Relaxed structures: P42/nmc HgI2(001) on I41/a HfGeO4(001)

5 cells of HgI2(001) on 4 of HfGeO4(001), with [2-10] along [100]; the film is strained by −1.6% and −1.6% in the plane and +2.1% along its normal. The learned potential PET-MAD placed the film on the substrate, for up to three pairs of terminations. DFT then relaxed up to 6 Å on each side of the interface, with the rest of the substrate held and the rest of the film rigid, and the same atoms of each slab alone.

The interface (28 Ge, 28 Hf, 20 Hg, 40 I and 112 O atoms), relaxed in r2SCAN+rVV10:
228
Lattice="9.6912 0 0 0 9.6912 0 0 0 57.6" pbc="T T F"
O 1.048 1.24 7.174
O 5.894 1.24 7.174
O 3.796 3.604 7.174
O 8.641 3.604 7.174
O 1.048 6.085 7.174
O 5.894 6.085 7.174
O 3.796 8.45 7.174
O 8.641 8.45 7.174
Ge 0 4.843 7.893
Ge 4.846 4.843 7.893
Ge 0 9.689 7.893
Ge 4.846 9.689 7.893
Hf 2.422 2.421 8.149
Hf 7.268 2.421 8.149
Hf 2.422 7.267 8.149
Hf 7.268 7.267 8.149
O 3.603 0.878 8.843
O 8.449 0.878 8.843
O 1.244 3.966 8.842
O 6.09 3.966 8.842
O 3.603 5.724 8.843
O 8.449 5.724 8.843
O 1.244 8.812 8.842
O 6.09 8.812 8.842
O 1.32 1.579 9.865
O 6.166 1.579 9.865
O 3.525 3.266 9.865
O 8.37 3.266 9.865
O 1.32 6.425 9.865
O 6.166 6.425 9.865
O 3.525 8.111 9.865
O 8.37 8.111 9.865
Ge 0 2.422 10.681
Ge 4.846 2.422 10.681
Hf 2.423 4.844 10.677
Hf 7.269 4.844 10.677
Ge 0 7.268 10.681
Ge 4.846 7.268 10.681
Hf 2.423 9.69 10.677
Hf 7.269 9.69 10.677
O 4.005 1.115 11.532
O 8.85 1.115 11.532
O 0.842 3.731 11.532
O 5.688 3.731 11.532
O 4.005 5.961 11.532
O 8.85 5.961 11.532
O 0.842 8.576 11.532
O 5.688 8.576 11.532
O 1.584 1.122 12.446
O 6.43 1.122 12.446
O 3.261 3.724 12.446
O 8.107 3.724 12.446
O 1.584 5.968 12.446
O 6.43 5.968 12.446
O 3.261 8.569 12.446
O 8.107 8.569 12.446
Hf 0 0 13.31
Hf 4.846 0 13.31
Ge 2.423 2.423 13.31
Ge 7.268 2.423 13.31
Hf 0 4.846 13.31
Hf 4.846 4.846 13.31
Ge 2.423 7.268 13.31
Ge 7.268 7.268 13.31
O 3.724 1.584 14.173
O 8.569 1.584 14.173
O 1.122 3.261 14.173
O 5.968 3.261 14.173
O 3.724 6.43 14.173
O 8.569 6.43 14.173
O 1.122 8.107 14.173
O 5.968 8.107 14.173
O 1.122 0.839 15.059
O 5.968 0.839 15.059
O 3.724 4.007 15.059
O 8.569 4.007 15.059
O 1.122 5.684 15.059
O 5.968 5.684 15.059
O 3.724 8.853 15.059
O 8.569 8.853 15.059
Ge 2.423 0 15.923
Ge 7.268 0 15.923
Hf 0 2.423 15.923
Hf 4.846 2.423 15.923
Ge 2.423 4.846 15.923
Ge 7.268 4.846 15.923
Hf 0 7.268 15.923
Hf 4.846 7.268 15.923
O 3.261 1.301 16.786
O 8.107 1.301 16.786
O 1.584 3.545 16.786
O 6.43 3.545 16.786
O 3.261 6.147 16.786
O 8.107 6.147 16.786
O 1.584 8.39 16.786
O 6.43 8.39 16.786
O 0.839 1.301 17.673
O 5.684 1.301 17.673
O 4.007 3.545 17.673
O 8.853 3.545 17.673
O 0.839 6.147 17.673
O 5.684 6.147 17.673
O 4.007 8.39 17.673
O 8.853 8.39 17.673
Ge 0 0 18.536
Ge 4.846 0 18.536
Hf 2.423 2.423 18.536
Hf 7.268 2.423 18.536
Ge 0 4.846 18.536
Ge 4.846 4.846 18.536
Hf 2.423 7.268 18.536
Hf 7.268 7.268 18.536
O 3.544 0.835 19.393
O 8.39 0.836 19.393
O 1.304 4.011 19.388
O 6.149 4.011 19.39
O 3.542 5.68 19.39
O 8.387 5.681 19.389
O 1.301 8.855 19.393
O 6.147 8.856 19.393
O 1.306 1.581 20.314
O 6.151 1.582 20.316
O 3.54 3.259 20.312
O 8.384 3.26 20.31
O 1.306 6.429 20.309
O 6.151 6.431 20.312
O 3.54 8.108 20.316
O 8.385 8.109 20.314
Hf 7.269 0 21.169
Ge 4.843 2.418 21.168
Ge 9.688 2.418 21.164
Hf 2.424 4.845 21.159
Hf 7.267 4.845 21.16
Ge 0.003 7.271 21.163
Ge 4.848 7.271 21.169
Hf 2.422 9.69 21.168
O 4.005 1.095 21.988
O 8.851 1.097 21.988
O 0.838 3.747 21.968
O 5.684 3.747 21.975
O 4.008 5.941 21.974
O 8.852 5.943 21.97
O 0.84 8.593 21.987
O 5.687 8.595 21.988
O 1.54 1.173 23.001
O 6.382 1.183 23.008
O 3.303 3.657 22.993
O 8.144 3.664 22.991
O 1.546 6.025 22.986
O 6.389 6.031 22.998
O 3.311 8.506 23.004
O 8.149 8.517 23.005
Hf 4.846 0 23.719
Hf 4.847 4.842 23.694
Hf 9.689 4.847 23.683
Hf 0 9.69 23.72
Ge 2.42 2.419 23.945
Ge 2.427 7.26 23.945
Ge 7.266 2.427 23.952
Ge 7.269 7.271 23.951
O 1.166 3.462 24.641
O 8.524 6.231 24.649
O 3.655 1.381 24.68
O 8.504 1.387 24.675
O 6.029 3.479 24.666
O 3.662 6.206 24.658
O 1.191 8.301 24.671
O 6.031 8.309 24.683
I 5.731 1.736 27.701
I 3.822 7.621 27.735
I 9.608 9.492 27.69
I 1.907 3.731 27.813
I 7.634 5.59 27.796
Hg 7.676 0.794 29.485
Hg 1.871 8.541 29.508
Hg 3.843 2.707 29.573
Hg 9.616 4.667 29.587
Hg 5.72 6.617 29.582
I 2.818 0.777 31.341
I 8.639 2.696 31.335
I 0.873 6.645 31.343
I 6.706 8.577 31.334
I 4.768 4.666 31.371
I 5.731 1.764 34.12
I 1.855 3.702 34.12
I 7.669 5.64 34.12
I 3.793 7.579 34.12
I 9.608 9.517 34.12
Hg 0.885 1.764 35.927
Hg 6.7 3.702 35.927
Hg 2.824 5.64 35.927
Hg 8.639 7.579 35.927
Hg 4.762 9.517 35.927
I 2.824 0.795 37.734
I 8.639 2.733 37.734
I 4.762 4.671 37.734
I 0.885 6.609 37.734
I 6.7 8.548 37.734
I 5.731 1.764 40.538
I 1.855 3.702 40.538
I 7.669 5.64 40.538
I 3.793 7.579 40.538
I 9.608 9.517 40.538
Hg 7.669 0.795 42.345
Hg 3.793 2.733 42.345
Hg 9.608 4.671 42.345
Hg 5.731 6.609 42.345
Hg 1.855 8.548 42.345
I 2.824 0.795 44.152
I 8.639 2.733 44.152
I 4.762 4.671 44.152
I 0.885 6.609 44.152
I 6.7 8.548 44.152
I 5.738 1.76 46.874
I 1.861 3.699 46.874
I 7.676 5.637 46.874
I 3.8 7.575 46.874
I 9.614 9.513 46.874
Hg 0.896 1.758 48.678
Hg 6.711 3.697 48.678
Hg 2.834 5.635 48.678
Hg 8.649 7.573 48.678
Hg 4.772 9.511 48.678
I 2.837 0.801 50.487
I 8.652 2.739 50.487
I 4.776 4.677 50.487
I 0.899 6.615 50.487
I 6.714 8.554 50.487

The strained slab of P42/nmc HgI2(001) alone (20 Hg and 40 I atoms), relaxed in r2SCAN+rVV10:
60
Lattice="9.6912 0 0 0 9.6912 0 0 0 35.84" pbc="T T F"
I 5.758 1.719 6.578
I 1.881 3.659 6.575
I 7.698 5.598 6.576
I 3.82 7.535 6.575
I 9.637 9.474 6.576
Hg 7.728 0.763 8.381
Hg 3.851 2.705 8.382
Hg 9.666 4.643 8.381
Hg 5.789 6.582 8.38
Hg 1.913 8.521 8.381
I 2.807 0.799 10.182
I 8.623 2.735 10.18
I 4.746 4.676 10.181
I 0.87 6.614 10.18
I 6.681 8.551 10.181
I 5.723 1.761 12.899
I 1.846 3.699 12.899
I 7.661 5.638 12.899
I 3.784 7.576 12.899
I 9.599 9.514 12.899
Hg 0.877 1.761 14.706
Hg 6.692 3.699 14.706
Hg 2.815 5.638 14.706
Hg 8.63 7.576 14.706
Hg 4.754 9.514 14.706
I 2.815 0.792 16.513
I 8.63 2.73 16.513
I 4.754 4.669 16.513
I 0.877 6.607 16.513
I 6.692 8.545 16.513
I 5.723 1.761 19.316
I 1.846 3.699 19.316
I 7.661 5.638 19.316
I 3.784 7.576 19.316
I 9.599 9.514 19.316
Hg 7.661 0.792 21.123
Hg 3.784 2.73 21.123
Hg 9.599 4.669 21.123
Hg 5.723 6.607 21.123
Hg 1.846 8.545 21.123
I 2.815 0.792 22.93
I 8.63 2.73 22.93
I 4.754 4.669 22.93
I 0.877 6.607 22.93
I 6.692 8.545 22.93
I 5.729 1.758 25.652
I 1.853 3.696 25.652
I 7.668 5.634 25.652
I 3.791 7.572 25.652
I 9.606 9.511 25.652
Hg 0.887 1.756 27.457
Hg 6.702 3.694 27.457
Hg 2.826 5.632 27.457
Hg 8.64 7.571 27.457
Hg 4.764 9.509 27.457
I 2.829 0.798 29.265
I 8.644 2.736 29.265
I 4.767 4.675 29.265
I 0.891 6.613 29.265
I 6.705 8.551 29.265
